Relaxed point defects in CaAl12O19 (P63/mmc)

Each is one defect in a periodic cell, named by the atoms that it adds and removes. Nearby atoms may have rearranged, and its site needn't be the most stable one. Unless it was free, the lattice is the bulk crystal's, which may come from another functional.

One O vacancy (Al72Ca6O113), relaxed in r2SCAN:
191
Lattice="-8.3426 -4.8166 0 8.3426 -4.8166 0 0 0 21.8186" pbc="T T T"
Al 0 -9.631 0.001
Al -2.781 -4.815 0.001
Al -2.776 -8.024 0.612
Al -5.562 -3.213 0.61
Al -0.005 -3.207 0.612
O -1.29 -8.883 1.146
O -2.777 -6.307 1.145
O 2.781 -6.312 1.118
O -7.047 -4.073 1.144
O -4.076 -4.073 1.144
O -1.491 -4.066 1.146
O 1.483 -4.068 1.119
O 4.079 -4.068 1.119
O -0.004 -1.49 1.145
O 0 -6.421 1.191
O -2.781 -1.605 1.191
O 2.781 -1.605 1.185
Al 0.002 -8.007 2.391
Al -4.184 -5.631 2.389
Al -1.379 -5.624 2.394
Al 1.379 -5.624 2.375
Al 4.183 -5.624 2.375
Al 6.941 -5.624 2.394
Al -2.783 -3.191 2.391
Al 2.781 -3.197 2.362
Al 1.403 -0.814 2.389
O 2.781 -4.812 3.221
O 1.418 -2.4 3.246
O 4.143 -2.4 3.246
O 0.007 -9.627 3.284
O -1.361 -7.205 3.268
O 1.38 -7.205 3.25
O 4.182 -7.205 3.25
O -5.562 -4.862 3.267
O -2.788 -4.811 3.284
O 0.003 -4.849 3.257
O 5.559 -4.849 3.257
O -1.42 -2.389 3.268
Al -5.562 -3.242 4.143
Al 0.011 -3.216 4.171
Al 5.551 -3.216 4.171
Al 0.023 -9.612 5.455
O 1.51 -8.645 5.455
O -2.806 -6.553 5.455
Ca -0.036 -6.395 5.455
Ca 5.597 -6.395 5.455
Al 2.781 -4.985 5.455
Al -2.804 -4.795 5.455
O -1.258 -3.951 5.455
O 6.819 -3.951 5.455
O 1.307 -3.923 5.455
O 4.255 -3.923 5.455
O -4.291 -3.828 5.455
Ca 2.781 -1.887 5.455
O 0.026 -1.737 5.455
Al 0.011 -3.216 6.738
Al 5.551 -3.216 6.738
Al -5.562 -3.242 6.766
O 0.007 -9.627 7.625
O -1.361 -7.205 7.641
O -5.562 -4.862 7.643
O -2.788 -4.811 7.625
O -1.42 -2.389 7.641
O 1.38 -7.205 7.659
O 4.182 -7.205 7.659
O 0.003 -4.849 7.652
O 2.781 -4.812 7.688
O 5.559 -4.849 7.652
O 1.418 -2.4 7.664
O 4.143 -2.4 7.664
Al 0.002 -8.007 8.518
Al -4.184 -5.631 8.52
Al -1.379 -5.624 8.516
Al 1.379 -5.624 8.535
Al 4.183 -5.624 8.535
Al 6.941 -5.624 8.516
Al -2.783 -3.191 8.518
Al 2.781 -3.197 8.547
Al 1.403 -0.814 8.52
O 0 -6.421 9.718
O -2.781 -1.605 9.718
O 2.781 -1.605 9.724
O -1.29 -8.883 9.763
O -2.777 -6.307 9.764
O 2.781 -6.312 9.791
O -7.047 -4.073 9.766
O -4.076 -4.073 9.766
O -1.491 -4.066 9.763
O 1.483 -4.068 9.79
O 4.079 -4.068 9.79
O -0.004 -1.49 9.764
Al -2.776 -8.024 10.297
Al -5.562 -3.213 10.3
Al -0.005 -3.207 10.297
Al 0 -9.631 10.908
Al -2.781 -4.815 10.908
Al 2.781 -4.817 10.922
Al 0.002 -6.419 11.528
Al 5.56 -6.419 11.528
Al 2.781 -1.606 11.532
O 0.002 -8.138 12.05
O -1.487 -5.559 12.049
O 7.048 -5.559 12.049
O -2.783 -3.322 12.05
O -2.777 -8.024 12.104
O -4.072 -5.563 12.051
O 1.487 -5.562 12.063
O 4.075 -5.562 12.063
O 2.781 -3.323 12.062
O -5.562 -3.213 12.106
O -0.004 -3.207 12.104
O 1.291 -0.747 12.051
Al -1.403 -8.82 13.298
Al -2.78 -6.436 13.299
Al 2.781 -6.437 13.306
Al -6.938 -4.005 13.299
Al -4.185 -4.005 13.299
Al -1.378 -4.003 13.298
Al 1.377 -4.005 13.305
Al 4.185 -4.005 13.305
Al -0.001 -1.619 13.299
O 0 -9.631 14.184
O -4.141 -7.239 14.173
O -1.416 -7.238 14.168
O 1.419 -7.242 14.174
O -5.562 -4.786 14.169
O -2.781 -4.815 14.184
O -0.002 -4.781 14.173
O 2.781 -4.815 14.193
O 5.564 -4.781 14.173
O -4.2 -2.425 14.174
O -1.365 -2.421 14.168
O 1.36 -2.422 14.173
Al -5.562 -6.421 15.082
Al 0 -6.421 15.082
Al 5.562 -6.421 15.082
Al 0 -9.632 16.364
Ca -2.778 -8.025 16.364
O -0.004 -7.883 16.364
O -6.827 -5.687 16.364
O -4.297 -5.687 16.364
O -1.268 -5.692 16.364
O 1.265 -5.69 16.364
O 4.297 -5.69 16.364
Al -2.781 -4.815 16.364
Al 2.781 -4.815 16.364
Ca -5.562 -3.213 16.364
Ca -0.003 -3.208 16.364
O -2.777 -3.066 16.364
O 2.781 -3.065 16.364
O -1.513 -0.876 16.364
Al -5.562 -6.421 17.646
Al 0 -6.421 17.646
Al 5.562 -6.421 17.646
O 0 -9.631 18.544
O -2.781 -4.815 18.544
O 2.781 -4.815 18.535
O -4.141 -7.239 18.555
O -1.416 -7.238 18.56
O 1.419 -7.242 18.554
O -5.562 -4.786 18.559
O -0.002 -4.781 18.555
O 5.564 -4.781 18.555
O -4.2 -2.425 18.554
O -1.365 -2.421 18.56
O 1.36 -2.422 18.555
Al -1.403 -8.82 19.429
Al -2.78 -6.436 19.429
Al 2.781 -6.437 19.422
Al -6.938 -4.005 19.429
Al -4.185 -4.005 19.429
Al -1.378 -4.003 19.429
Al 1.377 -4.005 19.423
Al 4.185 -4.005 19.423
Al -0.001 -1.619 19.429
O -2.777 -8.024 20.624
O -5.562 -3.213 20.622
O -0.004 -3.207 20.624
O 0.002 -8.138 20.678
O -4.072 -5.563 20.677
O -1.487 -5.559 20.678
O 1.487 -5.562 20.665
O 4.075 -5.562 20.665
O 7.048 -5.559 20.678
O -2.783 -3.322 20.678
O 2.781 -3.323 20.666
O 1.291 -0.747 20.677
Al 0.002 -6.419 21.2
Al 5.56 -6.419 21.2
Al 2.781 -1.606 21.196
Al 2.781 -4.817 21.806
